Relaxed surfaces of NbN (Fm-3m)

Miller indices refer to the conventional cell with roughly a = 4.4 Å. A slab's termination, or an adsorbate's site, needn't be the most stable one. Unless it was free, the lattice is the bulk crystal's, which may come from another functional.

A (100) slab (7 N and 7 Nb atoms), relaxed in r2SCAN with the first 6 atoms held:
14
Lattice="3.1191 0 0 0 3.1191 0 0 0 28.0134" pbc="T T F"
Nb 0 0 11.801
N 1.56 1.56 11.801
N 0 0 14.007
Nb 1.56 1.56 14.007
Nb 0 0 16.212
N 1.56 1.56 16.212
N 1.56 1.56 7.208
Nb 0 0 7.539
Nb 1.56 1.56 9.502
N 0 0 9.621
N 0 0 18.392
Nb 1.56 1.56 18.511
Nb 0 0 20.474
N 1.56 1.56 20.805

A (110) slab (20 N and 20 Nb atoms), relaxed in r2SCAN with the first 20 atoms held:
40
Lattice="4.4111 0 0 0 6.2383 0 0 0 30.3757" pbc="T T F"
N 0 1.56 12.069
Nb 2.206 1.56 12.069
N 0 4.679 12.069
Nb 2.206 4.679 12.069
Nb 0 0 13.628
N 2.206 0 13.628
Nb 0 3.119 13.628
N 2.206 3.119 13.628
N 0 1.56 15.188
Nb 2.206 1.56 15.188
N 0 4.679 15.188
Nb 2.206 4.679 15.188
Nb 0 0 16.747
N 2.206 0 16.747
Nb 0 3.119 16.747
N 2.206 3.119 16.747
N 0 1.56 18.307
Nb 2.206 1.56 18.307
N 0 4.679 18.307
Nb 2.206 4.679 18.307
N 2.206 0 7.462
Nb 0 0 7.704
N 0 1.667 8.83
N 0 4.571 8.83
Nb 2.206 1.503 9.035
Nb 2.206 4.735 9.035
Nb 0 3.119 10.321
Nb 0 0 10.395
N 2.206 0 10.557
N 2.206 3.119 10.57
N 2.206 0 19.819
N 2.206 3.119 19.805
Nb 0 0 19.98
Nb 0 3.119 20.055
Nb 2.206 1.503 21.34
Nb 2.206 4.735 21.34
N 0 1.667 21.546
N 0 4.571 21.546
Nb 0 0 22.672
N 2.206 0 22.914

A (311) slab (24 N and 24 Nb atoms), relaxed in r2SCAN with the first 22 atoms held:
48
Lattice="5.4025 0 0 1.8008 5.9727 0 0 0 30.74" pbc="T T F"
N 5.402 1.629 12.045
N 6.303 4.615 12.045
Nb 1.801 2.715 12.71
Nb 2.701 5.701 12.71
N 2.701 0.814 13.375
N 3.602 3.801 13.375
Nb 4.502 1.9 14.04
Nb 5.402 4.887 14.04
N 0 0 14.705
N 0.9 2.986 14.705
Nb 1.801 1.086 15.37
Nb 2.701 4.072 15.37
N 3.602 2.172 16.035
N 4.502 5.158 16.035
Nb 4.502 0.271 16.7
Nb 5.402 3.258 16.7
N 0.9 1.357 17.365
N 1.801 4.344 17.365
Nb 2.701 2.443 18.03
Nb 3.602 5.43 18.03
N 3.602 0.543 18.695
N 4.502 3.529 18.695
Nb 1.985 5.908 7.715
N 1.759 1.055 8.01
N 2.691 4.053 7.955
Nb 3.236 2.245 8.675
Nb 4.404 5.103 8.893
N 5.237 3.225 9.236
N 4.432 0.332 9.342
Nb 0.814 1.572 9.969
Nb 1.633 4.283 9.968
N 2.71 2.46 10.72
N 3.425 5.489 10.683
Nb 3.522 0.46 11.337
Nb 4.512 3.65 11.348
Nb 5.392 1.508 19.392
Nb 6.383 4.699 19.403
N 1.792 2.699 20.02
N 2.878 5.642 20.057
Nb 2.87 0.875 20.772
Nb 3.689 3.586 20.771
N 5.473 4.827 21.398
N 4.668 1.934 21.504
Nb 0.098 0.055 21.847
Nb 1.266 2.913 22.065
N 2.743 4.104 22.73
N 1.811 1.105 22.785
Nb 4.317 5.223 23.025

A (210) slab (15 N and 15 Nb atoms), relaxed in r2SCAN with the first 10 atoms held:
30
Lattice="4.4111 0 0 -2.2056 4.9318 0 0 0 28.589" pbc="T T F"
N 0 0 12.322
Nb 2.206 0 12.322
Nb 0 1.973 13.308
N 2.206 1.973 13.308
N 0 3.945 14.294
Nb 2.206 3.945 14.294
N 0 0.986 15.281
Nb 2.206 0.986 15.281
Nb 0 2.959 16.267
N 2.206 2.959 16.267
N 0 4.862 7.402
Nb 2.206 4.861 7.641
N 0 1.877 8.129
Nb 2.206 1.737 8.426
Nb 0 3.606 9.193
N 2.206 3.88 9.41
N 2.206 0.804 10.29
Nb 0 0.997 10.299
Nb 2.206 2.803 11.314
N 0 2.973 11.328
Nb 0 0.156 17.275
N 0 4.918 17.26
Nb 2.206 1.962 18.29
N 0 2.155 18.299
N 2.206 4.011 19.179
Nb 0 4.285 19.396
Nb 0 1.222 20.163
N 2.206 1.082 20.46
Nb 2.206 3.03 20.948
N 0 3.029 21.187
